Relaxed structures from a DFT study of O on N's site in a stack of monoclinic ZrO2(010) between TiN(001) electrodes

They can include metastable forms and reference structures, such as a clean host or a free molecule. Learned potentials proposed many of the starting structures, and made any amorphous part.

A periodic cell (N59O113Ti60Zr56, net moment 0.6 μB), relaxed in r2SCAN:
288
Lattice="10.6607 0 0 3.6445 10.1684 0 0.1102 0.0105 29.9772" pbc="T T T"
Ti 9.61 1.465 0.019
Ti 5.588 2.366 0.031
N 5.873 4.399 0.043
Ti 3.796 4.837 0.048
N 12.355 5.229 0.043
Ti 10.273 5.698 0.028
N 8.228 6.084 0.004
Ti 4.458 8.954 0.044
Ti 3.173 0.589 0.075
N 7.601 1.883 0.068
Ti 7.908 3.985 0.097
Ti 6.186 6.486 0.055
Ti 12.646 7.253 0.082
N 10.623 7.767 0.061
Ti 8.559 8.132 0.085
N 6.481 8.629 0.056
Ti 10.887 9.937 0.1
Ti 10.003 3.53 2.049
Ti 5.209 0.148 2.119
N 3.146 0.582 2.104
Ti 1.08 0.987 2.064
N 9.673 1.424 2.092
N 5.531 2.283 2.108
Ti 3.447 2.707 2.092
N 1.398 3.113 2.077
N 7.929 3.972 2.107
Ti 5.846 4.4 2.14
N 3.776 4.817 2.109
Ti 12.367 5.232 2.132
N 10.299 5.657 2.116
N 6.167 6.516 2.125
Ti 4.112 6.939 2.146
N 12.69 7.35 2.125
Ti 10.619 7.766 2.138
N 8.546 8.207 2.141
Ti 6.473 8.632 2.075
N 4.414 9.047 2.105
Ti 13.003 9.482 2.051
N 10.933 9.898 2.144
Ti 7.608 1.854 2.155
Ti 8.229 6.106 2.16
N 5.211 0.151 4.216
Ti 3.15 0.681 4.185
N 1.082 1.001 4.192
Ti 9.682 1.435 4.214
N 7.61 1.851 4.238
Ti 5.548 2.299 4.224
N 3.463 2.706 4.197
Ti 1.375 3.12 4.229
N 9.991 3.539 4.227
Ti 7.946 3.956 4.239
N 5.855 4.38 4.239
Ti 3.762 4.788 4.217
N 12.368 5.233 4.242
Ti 10.306 5.635 4.242
N 8.237 6.083 4.237
Ti 6.16 6.402 4.227
N 4.106 6.939 4.215
Ti 12.662 7.353 4.227
Ti 8.643 8.178 4.228
O 6.484 8.631 4.234
Ti 4.317 9.091 4.208
N 13.002 9.479 4.229
Ti 10.975 9.902 4.241
N 10.624 7.774 4.255
Ti 5.197 0.149 6.294
N 3.146 0.571 6.313
Ti 1.087 1.003 6.312
N 9.674 1.421 6.348
Ti 7.593 1.82 6.326
Ti 3.47 2.664 6.299
N 1.401 3.118 6.329
N 7.92 3.954 6.329
N 3.788 4.814 6.308
N 10.306 5.658 6.346
Ti 8.24 6.087 6.316
N 6.172 6.518 6.312
Ti 4.111 6.963 6.28
N 12.692 7.361 6.341
N 8.543 8.202 6.329
N 4.422 9.061 6.312
N 10.933 9.892 6.343
N 5.536 2.268 6.355
Ti 9.986 3.541 6.411
Ti 5.856 4.406 6.36
Ti 12.389 5.246 6.377
Ti 10.603 7.778 6.394
Ti 6.487 8.625 6.402
Ti 13.023 9.471 6.404
N 5.211 0.153 8.398
Ti 3.166 0.602 8.438
N 1.078 1.032 8.417
Ti 9.666 1.423 8.409
Ti 5.492 2.21 8.435
N 3.47 2.691 8.386
Ti 1.474 3.059 8.378
Ti 7.887 3.925 8.377
Ti 3.824 4.819 8.351
Ti 10.24 5.65 8.395
N 8.246 6.062 8.393
Ti 6.17 6.541 8.379
N 4.108 6.948 8.367
Ti 12.788 7.381 8.395
Ti 8.484 8.229 8.392
Ti 4.476 9.056 8.382
Ti 10.868 9.943 8.382
N 7.583 1.812 8.478
N 5.861 4.384 8.475
N 12.396 5.255 8.502
N 10.605 7.769 8.515
N 6.483 8.63 8.535
N 9.977 3.538 8.582
N 13.033 9.486 8.573
O 3.057 0.487 10.41
O 3.875 4.812 10.417
O 6.222 6.533 10.424
O 1.37 3.228 10.473
O 7.83 3.7 10.543
O 4.498 9.121 10.474
O 11.033 9.773 10.465
O 5.591 2.388 10.603
O 12.618 7.445 10.638
O 8.444 8.209 10.579
O 9.489 1.46 10.674
Zr 5.87 4.563 10.689
Zr 2.012 5.326 10.69
O 10.466 5.611 10.671
Zr 10.359 7.762 10.678
Zr 9.828 3.608 10.78
Zr 13.239 9.478 10.824
Zr 6.44 8.498 10.986
Zr 7.213 1.513 11.272
Zr 1.803 1.478 11.533
O 10.796 3.074 12.648
O 0.543 0.371 12.734
O 5.472 4.731 12.734
O 6.802 9.797 12.742
O 12.299 9.944 12.713
O 6.03 0.508 12.773
O 2.42 5.292 12.781
O 5.353 7.583 12.766
O 10.579 7.631 12.778
O 8.296 5.196 12.859
O 2.822 2.377 12.992
O 7.97 2.457 13.012
Zr 9.718 1.431 13.692
Zr 4.158 6.123 13.71
Zr 4.41 1.19 13.758
Zr 9.434 6.35 13.931
Zr 1.475 3.855 14.096
Zr 6.945 4.116 14.052
Zr 10.843 9.313 14.069
Zr 5.487 9.11 14.174
O 4.974 2.884 14.719
O 3.787 7.926 14.745
O 9.056 8.148 14.742
O 10.827 5.346 15.044
O 10.325 2.816 15.093
O 8.653 0.369 15.233
O 5.457 5.382 15.228
O 3.342 0.293 15.267
O 2.83 5.268 15.264
O 0.674 0.246 15.367
O 5.99 0.333 15.381
O 8.111 5.411 15.378
O 2.252 2.843 15.618
O 11.798 8.02 15.559
O 7.491 2.951 15.696
O 6.483 8.009 15.658
Zr 4.03 3.876 16.272
Zr 13.567 9.077 16.257
Zr 9.255 3.887 16.409
Zr 8.254 9.112 16.366
Zr 11.967 6.28 16.705
Zr 2 1.145 16.803
Zr 7.336 1.194 16.806
Zr 6.599 6.276 16.781
O 2.973 7.342 17.398
O 8.312 7.366 17.449
O 3.829 2.198 17.459
O 9.078 2.236 17.57
O 10.511 4.916 17.73
O 5.164 4.869 17.79
O 2.5 4.867 17.901
O 4.225 9.918 17.854
O 12.231 9.949 17.906
O 6.888 9.957 17.935
O 9.562 9.954 17.881
O 7.833 4.886 17.962
O 1.099 2.256 18.222
O 10.992 7.333 18.243
O 6.442 2.269 18.279
O 5.637 7.308 18.295
Zr 3.887 6.237 18.901
Zr 9.254 6.268 18.928
Zr 10.048 1.126 18.977
Zr 4.724 1.182 18.99
Zr 6.52 4.008 19.393
Zr 11.867 3.984 19.356
Zr 5.642 9.048 19.392
Zr 10.971 9.075 19.396
O 4.759 2.937 20.057
O 10.109 2.896 20.058
O 3.879 7.977 20.066
O 9.231 7.987 20.098
O 2.61 5.397 20.436
O 10.618 5.369 20.426
O 0.802 0.275 20.489
O 3.463 0.273 20.5
O 6.124 0.29 20.529
O 8.779 0.271 20.514
O 5.276 5.391 20.5
O 7.956 5.394 20.461
O 2.126 2.897 20.808
O 7.397 2.909 20.88
O 6.589 8.011 20.9
O 11.853 7.999 20.905
Zr 9.169 3.938 21.5
Zr 3.837 3.997 21.52
Zr 13.639 9.007 21.535
Zr 8.326 9.042 21.581
Zr 2.085 1.152 21.987
Zr 11.86 6.23 21.979
Zr 6.567 6.268 22.003
Zr 7.357 1.23 22.093
O 3.794 2.3 22.652
O 9.093 2.263 22.701
O 2.843 7.352 22.721
O 8.262 7.364 22.827
O 10.475 4.795 22.929
O 4.206 9.929 22.984
O 9.502 10.07 23.021
O 2.461 4.822 23.092
O 5.134 4.846 23.061
O 7.769 4.849 23.102
O 1.022 2.269 23.312
O 5.461 7.36 23.321
O 6.86 10.111 23.368
O 10.87 7.276 23.473
O 12.122 10.092 23.474
O 6.426 2.344 23.567
Zr 10.141 1.185 24.148
Zr 9.263 5.964 24.123
Zr 3.828 6.214 24.152
Zr 4.7 1.428 24.265
Zr 10.591 9.021 24.536
Zr 12.05 3.802 24.628
Zr 5.511 8.965 24.582
Zr 6.379 4.216 24.701
O 2.762 2.606 25.478
O 10.236 2.645 25.518
O 10.644 5.01 25.549
O 4.007 7.796 25.496
O 5.626 0.08 25.616
O 0.842 0.297 25.591
O 2.391 5.649 25.606
O 5.183 5.551 25.617
O 5.187 2.886 25.656
O 7.946 5.234 25.68
O 9.632 7.4 25.653
O 6.894 8.289 25.808
O 11.955 8.678 25.967
Zr 11.509 6.646 26.535
Zr 7.828 6.992 26.912
Zr 3.784 2.987 27.318
Zr 4.316 6.754 27.295
Zr 10.165 3.634 27.404
Zr 1.305 0.834 27.591
Zr 5.422 0.172 27.723
O 3.341 0.836 27.73
O 9.905 1.333 27.844
O 1.49 3.001 27.829
Zr 12.892 9.448 27.767
O 10.373 5.651 27.926
O 12.932 7.294 27.927
O 4.39 9.012 27.918
O 5.548 2.212 28.028
O 3.865 4.867 27.954
O 6.199 6.577 27.985
O 8.714 8.338 28.044
O 11.021 10.067 28.024
N 10.084 3.561 29.818
N 1.207 0.975 29.861
N 3.566 2.747 29.91
N 4.208 6.925 29.934
N 13.081 9.472 29.909
N 5.319 0.18 29.967
Ti 1.495 3.222 29.968
